Relaxed structures from a DFT study of interstitial H at the threading edge (a-type) dislocation in GaN (P63mc)

They can include metastable forms and reference structures, such as a clean host or a free molecule. Learned potentials proposed many of the starting structures, and made any amorphous part.

The defect in the perfect supercell (Ga336HN336), relaxed in r2SCAN:
673
Lattice="17.5099 -19.2996 0 20.6935 19.2996 0 0 0 10.3674" pbc="T T T"
Ga 17.509 -17.528 0.018
Ga 22.329 -14.701 0.001
Ga 14.312 -11.935 0.001
Ga 17.51 -11.943 0.015
Ga 20.708 -11.935 0.001
Ga 15.917 -9.188 0.001
Ga 19.103 -9.188 0.001
Ga 3.209 1.831 0.002
Ga 34.993 1.831 0.002
Ga 33.384 4.599 0.001
Ga 15.769 -14.685 0.077
Ga 19.25 -14.685 0.076
N 17.509 -17.44 1.936
N 9.548 -9.19 1.949
N 25.471 -9.19 1.949
N 7.958 -6.433 1.948
N 11.142 -6.434 1.949
N 23.878 -6.434 1.949
N 27.061 -6.433 1.948
N 30.245 -6.433 1.947
N 6.368 -3.677 1.947
N 9.552 -3.677 1.948
N 12.736 -3.678 1.948
N 15.919 -3.678 1.949
N 19.102 -3.677 1.949
N 22.285 -3.677 1.948
N 25.468 -3.677 1.948
N 28.651 -3.677 1.947
N 31.835 -3.676 1.946
N 1.591 -0.911 1.943
N 4.779 -0.92 1.947
N 7.962 -0.92 1.948
N 11.146 -0.92 1.948
N 14.328 -0.92 1.948
N 17.511 -0.92 1.948
N 20.693 -0.92 1.948
N 23.875 -0.919 1.948
N 27.058 -0.919 1.948
N 30.241 -0.92 1.948
N 33.424 -0.919 1.947
N 36.611 -0.911 1.943
N 6.373 1.838 1.95
N 9.556 1.838 1.948
N 12.738 1.838 1.948
N 15.92 1.838 1.947
N 19.102 1.838 1.947
N 22.283 1.838 1.947
N 25.465 1.838 1.947
N 28.647 1.838 1.948
N 31.83 1.838 1.95
N 7.967 4.596 1.95
N 11.148 4.596 1.948
N 14.329 4.596 1.947
N 17.511 4.596 1.947
N 20.692 4.596 1.947
N 23.874 4.596 1.947
N 27.055 4.596 1.948
N 30.236 4.596 1.95
N 9.555 7.353 1.949
N 12.738 7.353 1.947
N 15.92 7.354 1.947
N 19.102 7.354 1.946
N 22.284 7.354 1.946
N 25.466 7.354 1.947
N 28.648 7.354 1.948
N 11.145 10.11 1.948
N 14.328 10.111 1.947
N 17.511 10.111 1.946
N 20.693 10.112 1.946
N 23.875 10.112 1.946
N 27.058 10.111 1.947
N 15.918 12.868 1.946
N 19.102 12.87 1.946
N 22.284 12.87 1.946
N 25.468 12.868 1.946
N 17.51 15.627 1.945
N 20.693 15.629 1.945
N 23.877 15.627 1.945
N 15.902 -14.705 1.986
N 19.118 -14.706 1.985
N 22.296 -14.704 1.953
N 17.51 -11.952 1.962
N 11.138 -11.947 1.951
N 14.322 -11.948 1.953
N 20.697 -11.948 1.953
N 23.882 -11.947 1.951
N 12.732 -9.191 1.951
N 15.918 -9.193 1.954
N 19.102 -9.193 1.954
N 22.288 -9.191 1.951
N 14.327 -6.435 1.95
N 17.51 -6.435 1.951
N 20.694 -6.435 1.95
N 3.192 1.839 1.95
N 35.011 1.839 1.95
N 33.418 4.596 1.953
Ga 14.296 -15.632 2.611
Ga 17.51 -15.612 2.6
Ga 20.723 -15.632 2.611
Ga 12.725 -12.863 2.593
Ga 22.295 -12.863 2.593
Ga 15.911 -12.848 2.607
Ga 19.109 -12.849 2.607
Ga 11.138 -10.107 2.59
Ga 14.322 -10.104 2.593
Ga 17.51 -10.103 2.596
Ga 20.698 -10.104 2.593
Ga 23.882 -10.107 2.59
Ga 27.065 -10.108 2.587
Ga 9.55 -7.351 2.587
Ga 12.733 -7.35 2.589
Ga 15.918 -7.35 2.59
Ga 19.103 -7.35 2.59
Ga 22.287 -7.35 2.589
Ga 25.47 -7.351 2.587
Ga 28.653 -7.352 2.586
Ga 4.777 -4.595 2.585
Ga 7.961 -4.596 2.586
Ga 11.144 -4.595 2.587
Ga 14.327 -4.595 2.588
Ga 17.511 -4.595 2.588
Ga 20.694 -4.595 2.588
Ga 23.877 -4.595 2.587
Ga 27.059 -4.596 2.586
Ga 30.242 -4.596 2.586
Ga 3.188 -1.839 2.585
Ga 6.374 -1.841 2.586
Ga 9.556 -1.84 2.587
Ga 12.738 -1.839 2.587
Ga 15.92 -1.838 2.587
Ga 19.102 -1.838 2.587
Ga 22.284 -1.838 2.587
Ga 25.466 -1.839 2.586
Ga 28.648 -1.84 2.586
Ga 31.829 -1.841 2.586
Ga 35.015 -1.839 2.585
Ga 1.605 0.919 2.585
Ga 4.789 0.913 2.59
Ga 7.969 0.916 2.587
Ga 11.149 0.918 2.587
Ga 14.33 0.918 2.586
Ga 17.511 0.919 2.586
Ga 20.692 0.919 2.586
Ga 23.874 0.919 2.586
Ga 27.054 0.918 2.587
Ga 30.235 0.917 2.587
Ga 33.413 0.913 2.59
Ga 36.597 0.92 2.585
Ga 6.383 3.675 2.591
Ga 9.561 3.675 2.588
Ga 12.74 3.676 2.586
Ga 15.921 3.676 2.586
Ga 19.102 3.676 2.586
Ga 22.283 3.676 2.586
Ga 25.463 3.676 2.586
Ga 28.643 3.676 2.588
Ga 31.82 3.675 2.591
Ga 7.967 6.434 2.589
Ga 11.148 6.434 2.587
Ga 14.329 6.434 2.586
Ga 17.511 6.434 2.585
Ga 20.692 6.434 2.585
Ga 23.874 6.434 2.586
Ga 27.055 6.434 2.587
Ga 30.236 6.435 2.589
Ga 12.737 9.191 2.586
Ga 15.919 9.191 2.585
Ga 19.101 9.191 2.585
Ga 22.284 9.191 2.585
Ga 25.466 9.191 2.586
Ga 28.648 9.192 2.587
Ga 14.326 11.948 2.585
Ga 17.51 11.948 2.585
Ga 20.693 11.948 2.584
Ga 23.876 11.948 2.585
Ga 27.059 11.948 2.586
Ga 15.916 14.704 2.585
Ga 19.101 14.705 2.584
Ga 22.285 14.705 2.584
Ga 20.693 17.462 2.584
N 17.51 -15.623 4.55
N 12.73 -12.866 4.545
N 22.289 -12.867 4.545
N 11.141 -10.109 4.542
N 14.325 -10.11 4.546
N 17.51 -10.112 4.549
N 20.695 -10.11 4.546
N 23.879 -10.109 4.542
N 27.063 -10.109 4.54
N 9.551 -7.352 4.54
N 12.734 -7.353 4.542
N 15.918 -7.354 4.543
N 19.102 -7.354 4.543
N 22.286 -7.353 4.542
N 25.469 -7.352 4.54
N 28.653 -7.352 4.539
N 4.776 -4.594 4.538
N 7.961 -4.595 4.539
N 11.144 -4.596 4.54
N 14.328 -4.597 4.541
N 17.511 -4.597 4.541
N 20.693 -4.597 4.541
N 23.876 -4.596 4.54
N 27.059 -4.596 4.539
N 30.243 -4.595 4.539
N 3.186 -1.837 4.537
N 6.371 -1.839 4.539
N 9.554 -1.839 4.539
N 12.737 -1.84 4.54
N 15.919 -1.84 4.54
N 19.102 -1.84 4.54
N 22.284 -1.839 4.54
N 25.466 -1.839 4.539
N 28.649 -1.839 4.539
N 31.832 -1.839 4.539
N 35.017 -1.837 4.537
N 1.597 0.919 4.533
N 4.781 0.918 4.542
N 7.964 0.918 4.54
N 11.147 0.918 4.54
N 14.329 0.918 4.539
N 17.511 0.918 4.539
N 20.693 0.918 4.539
N 23.874 0.918 4.539
N 27.056 0.918 4.539
N 30.239 0.918 4.54
N 33.422 0.918 4.541
N 36.606 0.919 4.533
N 6.375 3.675 4.543
N 9.557 3.675 4.54
N 12.739 3.675 4.539
N 15.92 3.676 4.539
N 19.102 3.676 4.539
N 22.283 3.676 4.539
N 25.465 3.676 4.539
N 28.646 3.676 4.54
N 31.828 3.676 4.543
N 7.963 6.433 4.542
N 11.146 6.433 4.54
N 14.329 6.433 4.539
N 17.511 6.434 4.538
N 20.693 6.434 4.538
N 23.875 6.434 4.539
N 27.057 6.434 4.54
N 30.24 6.434 4.542
N 12.736 9.191 4.539
N 15.919 9.191 4.538
N 19.102 9.191 4.538
N 22.284 9.192 4.538
N 25.467 9.191 4.539
N 28.65 9.191 4.54
N 14.326 11.948 4.538
N 17.51 11.949 4.538
N 20.693 11.949 4.537
N 23.876 11.949 4.538
N 27.06 11.948 4.539
N 15.917 14.705 4.538
N 19.101 14.707 4.537
N 22.285 14.707 4.537
N 20.693 17.464 4.537
N 14.314 -15.626 4.553
N 20.706 -15.626 4.553
N 15.915 -12.863 4.553
N 19.104 -12.863 4.553
Ga 17.51 -17.478 5.154
Ga 15.903 -14.7 5.17
Ga 19.117 -14.7 5.17
Ga 22.302 -14.702 5.186
Ga 11.134 -11.945 5.181
Ga 14.317 -11.943 5.186
Ga 17.51 -11.944 5.192
Ga 20.703 -11.943 5.186
Ga 23.886 -11.945 5.181
Ga 9.547 -9.189 5.179
Ga 12.73 -9.188 5.181
Ga 15.917 -9.188 5.184
Ga 19.104 -9.188 5.184
Ga 22.29 -9.188 5.181
Ga 25.473 -9.189 5.18
Ga 7.958 -6.433 5.178
Ga 11.142 -6.433 5.179
Ga 14.326 -6.433 5.181
Ga 17.51 -6.433 5.181
Ga 20.694 -6.432 5.181
Ga 23.878 -6.432 5.179
Ga 27.061 -6.433 5.178
Ga 30.244 -6.434 5.177
Ga 6.37 -3.678 5.177
Ga 9.553 -3.677 5.178
Ga 12.736 -3.677 5.179
Ga 15.919 -3.676 5.179
Ga 19.102 -3.676 5.179
Ga 22.285 -3.676 5.179
Ga 25.468 -3.676 5.178
Ga 28.65 -3.677 5.178
Ga 31.833 -3.678 5.177
Ga 1.595 -0.926 5.174
Ga 4.782 -0.923 5.177
Ga 7.965 -0.921 5.178
Ga 11.147 -0.92 5.178
Ga 14.329 -0.92 5.178
Ga 17.511 -0.919 5.178
Ga 20.693 -0.919 5.178
Ga 23.875 -0.919 5.178
Ga 27.057 -0.92 5.178
Ga 30.238 -0.921 5.178
Ga 33.421 -0.923 5.177
Ga 36.608 -0.926 5.174
Ga 3.194 1.832 5.181
Ga 6.377 1.836 5.18
Ga 9.558 1.837 5.179
Ga 12.739 1.838 5.178
Ga 15.92 1.838 5.178
Ga 19.102 1.838 5.178
Ga 22.283 1.838 5.178
Ga 25.464 1.838 5.178
Ga 28.645 1.838 5.179
Ga 31.826 1.837 5.18
Ga 35.009 1.832 5.181
Ga 7.97 4.596 5.18
Ga 11.15 4.596 5.179
Ga 14.33 4.596 5.178
Ga 17.511 4.596 5.178
Ga 20.692 4.596 5.177
Ga 23.873 4.596 5.178
Ga 27.054 4.596 5.178
Ga 30.233 4.596 5.18
Ga 33.411 4.598 5.186
Ga 9.557 7.354 5.179
Ga 12.738 7.353 5.178
Ga 15.92 7.353 5.177
Ga 19.102 7.353 5.177
Ga 22.283 7.353 5.177
Ga 25.465 7.353 5.178
Ga 28.646 7.354 5.179
Ga 11.145 10.11 5.178
Ga 14.328 10.11 5.177
Ga 17.51 10.11 5.177
Ga 20.693 10.11 5.177
Ga 23.875 10.11 5.177
Ga 27.058 10.11 5.178
Ga 15.917 12.866 5.177
Ga 19.101 12.866 5.176
Ga 22.285 12.866 5.176
Ga 25.468 12.866 5.177
Ga 17.507 15.621 5.176
Ga 20.693 15.621 5.175
Ga 23.879 15.621 5.176
N 17.51 -17.496 7.114
N 15.912 -14.713 7.13
N 19.108 -14.713 7.13
N 22.294 -14.705 7.138
N 14.322 -11.951 7.141
N 17.51 -11.957 7.148
N 20.698 -11.951 7.141
N 11.138 -11.947 7.135
N 23.882 -11.947 7.135
N 9.549 -9.19 7.133
N 12.733 -9.192 7.135
N 15.919 -9.195 7.138
N 19.101 -9.195 7.138
N 22.287 -9.192 7.135
N 25.471 -9.19 7.133
N 7.959 -6.434 7.131
N 11.143 -6.434 7.132
N 14.327 -6.436 7.134
N 17.51 -6.436 7.135
N 20.693 -6.436 7.134
N 23.877 -6.434 7.133
N 27.061 -6.433 7.131
N 30.244 -6.433 7.13
N 6.369 -3.677 7.13
N 9.552 -3.677 7.131
N 12.736 -3.678 7.132
N 15.919 -3.678 7.133
N 19.102 -3.678 7.133
N 22.284 -3.677 7.132
N 25.468 -3.677 7.131
N 28.651 -3.677 7.131
N 31.834 -3.677 7.13
N 1.595 -0.922 7.129
N 4.779 -0.921 7.13
N 7.963 -0.92 7.131
N 11.146 -0.92 7.131
N 14.328 -0.92 7.132
N 17.511 -0.92 7.132
N 20.693 -0.92 7.132
N 23.875 -0.92 7.131
N 27.058 -0.919 7.131
N 30.241 -0.92 7.131
N 33.424 -0.92 7.131
N 36.608 -0.922 7.13
N 3.189 1.835 7.135
N 6.373 1.837 7.133
N 9.556 1.838 7.132
N 12.738 1.838 7.131
N 15.92 1.838 7.131
N 19.102 1.838 7.131
N 22.283 1.838 7.131
N 25.465 1.838 7.131
N 28.648 1.838 7.132
N 31.83 1.837 7.133
N 35.014 1.835 7.135
N 7.966 4.596 7.133
N 11.148 4.596 7.131
N 14.329 4.596 7.131
N 17.511 4.596 7.13
N 20.692 4.596 7.13
N 23.874 4.596 7.131
N 27.055 4.596 7.131
N 30.237 4.596 7.133
N 33.42 4.595 7.139
N 9.555 7.353 7.132
N 12.737 7.353 7.131
N 15.92 7.353 7.13
N 19.102 7.354 7.13
N 22.284 7.354 7.13
N 25.466 7.354 7.131
N 28.648 7.353 7.132
N 11.145 10.11 7.131
N 14.327 10.11 7.13
N 17.51 10.111 7.13
N 20.693 10.111 7.13
N 23.875 10.111 7.13
N 27.058 10.11 7.131
N 15.918 12.867 7.13
N 19.101 12.868 7.129
N 22.285 12.868 7.129
N 25.468 12.867 7.13
N 17.508 15.623 7.129
N 20.693 15.625 7.129
N 23.878 15.623 7.129
Ga 17.51 -15.667 7.635
Ga 14.311 -15.628 7.766
Ga 20.709 -15.628 7.766
Ga 12.723 -12.865 7.776
Ga 15.908 -12.866 7.771
Ga 19.112 -12.866 7.771
Ga 22.296 -12.865 7.776
Ga 11.138 -10.107 7.772
Ga 14.323 -10.106 7.774
Ga 17.51 -10.109 7.777
Ga 20.697 -10.106 7.774
Ga 23.882 -10.107 7.772
Ga 27.064 -10.108 7.771
Ga 9.55 -7.352 7.771
Ga 12.734 -7.351 7.772
Ga 15.918 -7.352 7.774
Ga 19.102 -7.352 7.774
Ga 22.287 -7.351 7.772
Ga 25.47 -7.351 7.771
Ga 28.653 -7.352 7.77
Ga 4.778 -4.597 7.769
Ga 7.961 -4.596 7.77
Ga 11.144 -4.596 7.771
Ga 14.328 -4.596 7.771
Ga 17.511 -4.595 7.772
Ga 20.693 -4.595 7.771
Ga 23.876 -4.595 7.771
Ga 27.059 -4.596 7.77
Ga 30.242 -4.597 7.769
Ga 3.19 -1.843 7.766
Ga 6.374 -1.842 7.769
Ga 9.556 -1.84 7.77
Ga 12.738 -1.839 7.77
Ga 15.92 -1.839 7.771
Ga 19.102 -1.838 7.771
Ga 22.284 -1.839 7.77
Ga 25.466 -1.839 7.77
Ga 28.647 -1.84 7.77
Ga 31.829 -1.841 7.769
Ga 35.013 -1.843 7.766
Ga 1.605 0.908 7.758
Ga 4.788 0.913 7.769
Ga 7.968 0.916 7.77
Ga 11.149 0.918 7.77
Ga 14.33 0.918 7.77
Ga 17.511 0.919 7.77
Ga 20.692 0.919 7.77
Ga 23.874 0.918 7.77
Ga 27.055 0.918 7.77
Ga 30.235 0.916 7.77
Ga 33.415 0.913 7.769
Ga 36.597 0.908 7.758
Ga 6.382 3.674 7.771
Ga 9.56 3.675 7.771
Ga 12.74 3.676 7.77
Ga 15.921 3.676 7.769
Ga 19.102 3.676 7.769
Ga 22.283 3.676 7.769
Ga 25.463 3.676 7.77
Ga 28.643 3.676 7.77
Ga 31.822 3.674 7.771
Ga 7.967 6.434 7.772
Ga 11.148 6.434 7.77
Ga 14.329 6.434 7.769
Ga 17.511 6.434 7.769
Ga 20.692 6.434 7.769
Ga 23.874 6.434 7.769
Ga 27.055 6.434 7.77
Ga 30.236 6.434 7.772
Ga 12.737 9.191 7.77
Ga 15.919 9.191 7.769
Ga 19.102 9.191 7.769
Ga 22.284 9.191 7.769
Ga 25.466 9.191 7.769
Ga 28.649 9.192 7.771
Ga 14.326 11.947 7.769
Ga 17.509 11.947 7.768
Ga 20.693 11.947 7.768
Ga 23.876 11.948 7.769
Ga 27.06 11.947 7.769
Ga 15.915 14.703 7.768
Ga 19.1 14.703 7.767
Ga 22.286 14.703 7.767
Ga 20.693 17.458 7.765
H 17.507 -14.492 9.389
N 14.286 -15.634 9.725
N 20.734 -15.634 9.725
N 17.51 -15.484 9.677
N 12.728 -12.866 9.73
N 15.914 -12.884 9.737
N 19.106 -12.883 9.737
N 22.291 -12.867 9.73
N 11.14 -10.108 9.726
N 14.325 -10.108 9.727
N 17.51 -10.119 9.732
N 20.695 -10.108 9.727
N 23.879 -10.108 9.726
N 27.063 -10.109 9.724
N 9.55 -7.352 9.724
N 12.735 -7.353 9.725
N 15.919 -7.356 9.727
N 19.101 -7.356 9.727
N 22.286 -7.353 9.725
N 25.469 -7.352 9.724
N 28.653 -7.352 9.723
N 4.775 -4.592 9.722
N 7.961 -4.595 9.723
N 11.144 -4.596 9.724
N 14.328 -4.597 9.725
N 17.51 -4.597 9.725
N 20.693 -4.597 9.725
N 23.876 -4.596 9.724
N 27.059 -4.596 9.723
N 30.243 -4.595 9.722
N 3.184 -1.83 9.721
N 6.371 -1.839 9.722
N 9.555 -1.84 9.723
N 12.738 -1.84 9.723
N 15.92 -1.84 9.724
N 19.102 -1.84 9.724
N 22.284 -1.839 9.723
N 25.466 -1.839 9.723
N 28.648 -1.839 9.723
N 31.832 -1.839 9.722
N 35.019 -1.829 9.721
N 1.591 0.948 9.718
N 4.784 0.915 9.723
N 7.966 0.916 9.723
N 11.148 0.917 9.723
N 14.329 0.918 9.723
N 17.511 0.918 9.723
N 20.692 0.918 9.723
N 23.874 0.918 9.723
N 27.055 0.918 9.723
N 30.237 0.917 9.723
N 33.418 0.915 9.723
N 36.612 0.948 9.718
N 6.387 3.672 9.724
N 9.561 3.675 9.723
N 12.74 3.675 9.723
N 15.921 3.676 9.723
N 19.102 3.676 9.722
N 22.283 3.676 9.723
N 25.464 3.676 9.723
N 28.643 3.675 9.723
N 31.817 3.672 9.724
N 7.964 6.433 9.725
N 11.147 6.433 9.723
N 14.329 6.434 9.723
N 17.511 6.434 9.722
N 20.693 6.434 9.722
N 23.874 6.434 9.723
N 27.056 6.434 9.723
N 30.239 6.434 9.725
N 12.736 9.191 9.723
N 15.919 9.192 9.722
N 19.102 9.192 9.722
N 22.284 9.192 9.722
N 25.467 9.192 9.723
N 28.65 9.192 9.724
N 14.327 11.949 9.722
N 27.059 11.949 9.723
N 17.51 11.95 9.722
N 20.693 11.951 9.721
N 23.876 11.95 9.722
N 15.918 14.708 9.722
N 19.102 14.71 9.721
N 22.285 14.71 9.721
N 20.693 17.473 9.72
Ga 11.131 -11.943 10.366
Ga 23.888 -11.943 10.366
Ga 9.546 -9.188 10.363
Ga 12.729 -9.187 10.365
Ga 22.291 -9.186 10.365
Ga 25.473 -9.188 10.363
Ga 7.958 -6.433 10.362
Ga 11.142 -6.433 10.363
Ga 14.326 -6.433 10.364
Ga 17.51 -6.432 10.365
Ga 20.694 -6.433 10.364
Ga 23.878 -6.432 10.363
Ga 27.061 -6.433 10.362
Ga 30.244 -6.434 10.361
Ga 6.37 -3.679 10.361
Ga 9.553 -3.677 10.362
Ga 12.736 -3.677 10.363
Ga 15.919 -3.676 10.363
Ga 19.102 -3.676 10.363
Ga 22.285 -3.676 10.363
Ga 25.467 -3.676 10.362
Ga 28.65 -3.677 10.362
Ga 31.833 -3.679 10.361
Ga 1.595 -0.923 10.36
Ga 4.785 -0.924 10.362
Ga 7.966 -0.922 10.362
Ga 11.147 -0.92 10.362
Ga 14.329 -0.92 10.362
Ga 17.511 -0.919 10.362
Ga 20.693 -0.919 10.362
Ga 23.874 -0.92 10.362
Ga 27.056 -0.92 10.362
Ga 30.237 -0.922 10.362
Ga 33.418 -0.924 10.362
Ga 36.607 -0.923 10.36
Ga 6.382 1.834 10.364
Ga 9.56 1.837 10.362
Ga 12.74 1.838 10.362
Ga 15.921 1.838 10.362
Ga 19.102 1.838 10.362
Ga 22.283 1.838 10.361
Ga 25.464 1.838 10.362
Ga 28.643 1.837 10.362
Ga 31.821 1.834 10.364
Ga 7.978 4.596 10.364
Ga 11.152 4.596 10.362
Ga 14.331 4.596 10.362
Ga 17.511 4.596 10.361
Ga 20.692 4.596 10.361
Ga 23.872 4.596 10.361
Ga 27.051 4.596 10.362
Ga 30.226 4.597 10.364
Ga 9.558 7.354 10.363
Ga 12.739 7.353 10.362
Ga 15.92 7.353 10.361
Ga 19.102 7.353 10.361
Ga 22.283 7.353 10.361
Ga 25.464 7.354 10.361
Ga 28.645 7.355 10.363
Ga 11.146 10.11 10.362
Ga 14.328 10.11 10.361
Ga 17.51 10.11 10.36
Ga 20.693 10.111 10.36
Ga 23.875 10.111 10.361
Ga 27.057 10.111 10.362
Ga 15.918 12.867 10.36
Ga 19.101 12.868 10.36
Ga 22.284 12.868 10.36
Ga 25.468 12.867 10.361
Ga 17.509 15.624 10.36
Ga 20.693 15.624 10.359
Ga 23.878 15.624 10.36
